Relaxed surfaces of CuAlS2 (I-42d)

Miller indices refer to the conventional cell with roughly a = 5.3 Å, c = 10.5 Å. A slab's termination, or an adsorbate's site, needn't be the most stable one. Unless it was free, the lattice is the bulk crystal's, which may come from another functional.

A (101) slab (6 Al, 6 Cu and 12 S atoms), relaxed in r2SCAN with the first 8 atoms held:
24
Lattice="5.3385 0 0 -2.6692 5.8816 0 0 0 27.7618" pbc="T T F"
Cu 2.669 3.459 11.827
S 1.273 1.686 12.422
Cu 0 5.794 13.016
S -1.335 3.993 13.666
Al 0 2.248 14.206
S 4.065 0.474 14.8
Al 2.669 4.583 15.395
S 1.335 2.837 15.935
S 1.003 4.002 7.47
Cu 2.583 5.309 7.994
Cu 2.36 2.719 8.684
S 1.427 0.589 8.965
Al 0.077 4.625 9.391
S -1.263 2.891 10.088
Al -0.016 1.081 10.667
S 1.318 5.228 11.223
Cu 2.66 1.044 16.598
S -1.374 5.145 17.159
Cu 0.078 3.437 17.801
S 4.088 1.61 18.302
Al 2.688 5.675 18.986
Al 2.263 2.022 19.488
S 1.341 4.006 19.633
S 1.33 0.451 20.63

A (110) slab (6 Al, 6 Cu and 12 S atoms), relaxed in r2SCAN:
24
Lattice="6.459 0 0 -2.0466 6.1261 0 0 0 23.6639" pbc="T T F"
S 2.271 5.314 6.812
S 0.008 2.253 7.201
Al 6.028 0.129 7.724
Cu 1.983 3.307 7.687
Cu 1.46 6.018 8.813
Al -0.985 3.078 9.026
S -0.868 5.339 8.977
S 3.356 2.238 9.106
Cu 0.038 0.005 10.825
S 0.078 2.32 10.905
Al 2.243 3.011 10.923
S 2.278 5.284 10.893
Al 1.22 6.074 12.741
S 3.301 2.221 12.771
Cu -0.985 3.068 12.839
S -0.945 5.383 12.759
Al 0.039 0.015 14.638
S 2.332 5.301 14.558
S 0.155 2.276 14.687
Cu 2.483 2.955 14.851
Al 5.005 3.192 15.94
Cu 3.007 0.243 15.977
S -1.016 5.316 16.463
S 3.294 2.251 16.852

A (102) slab (12 Al, 12 Cu and 24 S atoms), relaxed in r2SCAN:
48
Lattice="5.3385 0 0 0 14.9623 0 0 0 23.5759" pbc="T T F"
S 3.99 1.824 6.8
S 4.12 5.519 6.97
S 3.936 13.037 7.023
S 4.027 9.204 7.207
Cu 4.96 14.936 7.628
Al 4.911 3.542 7.669
Cu 4.966 11.211 7.715
Al 4.951 7.339 7.911
Cu 3.023 1.78 8.846
Cu 2.827 5.485 8.894
Al 2.791 13.077 8.874
S 1.359 3.643 9.024
S 1.517 7.406 9.021
Al 2.71 9.402 9.016
S 1.428 11.215 9.038
S 1.434 14.939 9.005
S 4.105 5.463 10.846
Cu 0.036 7.415 10.774
S 4.016 13.07 10.838
Al 0.066 14.855 10.798
S 4.098 1.794 10.894
Al 0.101 3.612 10.908
S 4.008 9.27 10.878
Cu 0.003 11.178 10.852
S 1.436 3.716 12.73
Al 2.771 5.567 12.668
S 1.429 7.385 12.682
S 1.347 11.071 12.738
Cu 2.672 12.964 12.724
S 1.339 14.871 12.698
Cu 2.705 1.764 12.802
Al 2.735 9.287 12.778
S 4.097 12.926 14.538
S 4.186 1.773 14.555
S 4.028 5.537 14.552
S 4.103 9.203 14.571
Al 0.041 14.74 14.56
Cu 0.158 3.694 14.682
Cu 0.353 7.4 14.73
Al 0.122 11.064 14.702
Al 2.282 1.841 15.665
Al 2.242 5.637 15.907
Cu 2.29 9.205 15.947
Cu 2.297 12.931 15.861
S 1.358 14.938 16.368
S 1.451 3.661 16.606
S 1.267 11.105 16.553
S 1.321 7.355 16.776

A (211) slab (10 Al, 10 Cu and 20 S atoms), relaxed in r2SCAN with the first 16 atoms held:
40
Lattice="6.459 0 0 -0.1595 9.9343 0 0 0 25.5149" pbc="T T F"
Al 1.023 2.116 10.562
S 5.341 2.808 10.799
Al 6.299 8.5 11.144
S 4.159 9.159 11.461
Cu 5.276 4.949 11.726
S 3.084 5.674 12.07
Cu 4.253 1.399 12.308
S 2.061 2.156 12.572
Al 3.07 7.783 12.89
S 0.929 8.475 13.127
Al 2.047 4.232 13.471
S 6.365 4.892 13.789
Cu 1.023 0.682 14.053
S 5.291 1.406 14.398
Cu 6.299 7.066 14.635
S 4.108 7.823 14.9
S 5.099 4.368 7.352
S 4.116 0.79 7.596
Cu 0.619 3.925 7.998
S 2.989 7.225 8.331
Cu 5.933 0.273 8.542
Al 4.341 2.667 8.702
Al 4.711 6.052 8.782
S 2.254 3.504 9.274
Cu 3.354 9.279 9.275
S 1.025 9.908 9.794
Cu 2.229 5.775 9.881
S -0.087 6.407 10.257
Al 5.298 3.488 15.249
S 3.164 4.263 15.438
Al 4.127 9.896 15.844
S 2.14 0.675 16.125
Cu 1.724 2.867 16.416
Cu 3.389 6.32 16.571
S 1.038 6.979 16.677
Al 0.52 9.11 16.884
S 6.247 3.558 17.268
Al 5.807 5.739 17.588
S 5.189 9.88 17.769
S 4.121 6.353 18.67

A (101) slab (10 Al, 10 Cu and 20 S atoms), relaxed in r2SCAN with the first 16 atoms held:
40
Lattice="5.3385 0 0 -2.6692 5.8816 0 0 0 37.2759" pbc="T T F"
Al 0 2.248 14.206
S 4.065 0.474 14.8
Al 2.669 4.583 15.395
S 1.335 2.837 15.935
Cu 2.669 1.036 16.584
S -1.396 5.145 17.179
Cu 0 3.371 17.773
S 4.004 1.57 18.423
Al 2.669 5.706 18.963
S 1.396 3.933 19.557
Al 2.669 2.16 20.152
S 1.335 0.415 20.692
Cu 0 4.495 21.341
S 3.942 2.722 21.936
Cu 0 0.949 22.53
S 1.335 5.029 23.18
S 1.032 3.989 7.492
Cu 2.61 5.298 8.018
Cu 2.387 2.706 8.708
S 1.454 0.577 8.988
Al 0.103 4.613 9.412
S -1.232 2.876 10.109
Al 0.018 1.069 10.696
S 1.339 5.221 11.245
Cu 2.679 3.437 11.834
S 1.312 1.67 12.454
Cu 0.007 5.78 13.043
S -1.333 3.997 13.657
Al 2.657 3.275 23.719
S 1.361 1.506 24.303
Al -0.005 5.626 24.899
S -1.335 3.872 25.445
Cu -0.019 2.08 26.114
S 3.955 0.298 26.668
Cu 2.744 4.47 27.307
S 1.414 2.646 27.811
Al 2.679 0.829 28.496
Al -0.412 3.058 28.996
S -1.336 5.041 29.142
S 3.993 1.487 30.138
